Relaxed crystal structures

YGa3 (P63/mmc), relaxed in r2SCAN:
{"group": "P6_3/mmc", "cell": {"a": 6.282, "c": 4.489}, "sites": [["Y", "2c", "1/3", "2/3", 0.25], ["Ga", "6h", 0.8553, 0.7106, 0.25]]}

CoGa3 (P42/mnm), relaxed in r2SCAN:
{"group": "P4_2/mnm", "cell": {"a": 6.179, "c": 6.404}, "sites": [["Co", "4f", 0.344, 0.344, 0], ["Ga", "4c", 0, 0.5, 0], ["Ga", "8j", 0.152, 0.152, 0.2577]]}

IrGa3 (P42/mnm), relaxed in r2SCAN:
{"group": "P4_2/mnm", "cell": {"a": 6.519, "c": 6.612}, "sites": [["Ir", "4f", 0.3397, 0.3397, 0], ["Ga", "4c", 0, 0.5, 0], ["Ga", "8j", 0.1377, 0.1377, 0.2414]]}

RhGa3 (P42/mnm), relaxed in r2SCAN:
{"group": "P4_2/mnm", "cell": {"a": 6.482, "c": 6.579}, "sites": [["Rh", "4f", 0.3404, 0.3404, 0], ["Ga", "4c", 0, 0.5, 0], ["Ga", "8j", 0.143, 0.143, 0.2487]]}

IrGa3 (Pnma), relaxed in r2SCAN:
{"group": "Pnma", "cell": {"a": 6.864, "b": 7.742, "c": 4.871}, "sites": [["Ir", "4c", 0.8662, 0.25, 0.9406], ["Ga", "4c", -0.006, 0.25, 0.43], ["Ga", "8d", 0.1638, 0.0501, 0.8583]]}

KGa3 (I-4m2), relaxed in r2SCAN:
{"group": "I-4m2", "cell": {"a": 6.233, "c": 14.712}, "sites": [["K", "2a", 0, 0, 0], ["K", "4f", 0, 0.5, 0.3737], ["Ga", "2b", 0, 0, 0.5], ["Ga", "8i", 0.2057, 0, 0.2219], ["Ga", "8i", 0.3061, 0, 0.3923]]}

Ga3Al (Cm), relaxed in r2SCAN:
{"group": "Cm", "cell": {"a": 7.666, "b": 4.427, "c": 4.55, "beta": 89.78}, "sites": [["Al", "2a", 0.157, 0, 0.081], ["Ga", "2a", 0.8435, 0, 0.9188], ["Ga", "2a", 0.3436, 0, 0.5832], ["Ga", "2a", 0.654, 0, 0.417]]}

Ga3Al (Pmn21), relaxed in r2SCAN:
{"group": "Pmn2_1", "cell": {"a": 4.417, "b": 7.676, "c": 4.55}, "sites": [["Al", "2a", 0, 0.1573, 0.081], ["Ga", "2a", 0, 0.8427, 0.9177], ["Ga", "2a", 0, 0.3455, 0.5833], ["Ga", "2a", 0, 0.654, 0.4186]]}

RhGa3 (Cmcm), relaxed in r2SCAN:
{"group": "Cmcm", "cell": {"a": 3.291, "b": 9.049, "c": 8.38}, "sites": [["Rh", "4c", 0, 0.2664, 0.25], ["Ga", "4c", 0, 0.5471, 0.25], ["Ga", "8f", 0, 0.1372, 0.5386]]}

AuGa3 (P4/nmm), relaxed in r2SCAN:
{"group": "P4/nmm", "origin": 1, "cell": {"a": 4.095, "c": 9.129}, "sites": [["Au", "2c", 0, 0.5, 0.1809], ["Ga", "2a", 0, 0, 0], ["Ga", "4f", 0, 0, 0.3613]]}

InGa3 (Pmn21), relaxed in r2SCAN:
{"group": "Pmn2_1", "cell": {"a": 4.66, "b": 7.915, "c": 4.656}, "sites": [["In", "2a", 0, 0.1385, 0.081], ["Ga", "2a", 0, 0.8125, 0.9178], ["Ga", "2a", 0, 0.3515, 0.589], ["Ga", "2a", 0, 0.6486, 0.4097]]}

TlGa3 (Pmmn), relaxed in r2SCAN:
{"group": "Pmmn", "origin": 2, "cell": {"a": 3.983, "b": 5.835, "c": 7.679}, "sites": [["Tl", "2a", 0.25, 0.25, 0.0542], ["Ga", "2b", 0.25, 0.75, 0.2985], ["Ga", "4e", 0.25, 0.529, 0.6297]]}

InGa3 (Pmmn), relaxed in r2SCAN:
{"group": "Pmmn", "origin": 2, "cell": {"a": 4.022, "b": 6.368, "c": 6.438}, "sites": [["In", "2a", 0.25, 0.25, 0.0486], ["Ga", "2b", 0.25, 0.75, 0.2947], ["Ga", "4e", 0.25, 0.5366, 0.6588]]}

InGa3 (Cm), relaxed in r2SCAN:
{"group": "Cm", "cell": {"a": 7.897, "b": 4.673, "c": 4.676, "beta": 88.63}, "sites": [["In", "2a", 0.146, 0, 0.083], ["Ga", "2a", 0.8338, 0, 0.8901], ["Ga", "2a", 0.3573, 0, 0.5776], ["Ga", "2a", 0.6666, 0, 0.4188]]}

InGa3 (Pmc21), relaxed in r2SCAN:
{"group": "Pmc2_1", "cell": {"a": 4.658, "b": 4.691, "c": 7.881}, "sites": [["In", "2a", 0, 0.8681, 0.146], ["Ga", "2a", 0, 0.6248, 0.8433], ["Ga", "2b", 0.5, 0.7947, 0.6746], ["Ga", "2b", 0.5, 0.6893, 0.3574]]}
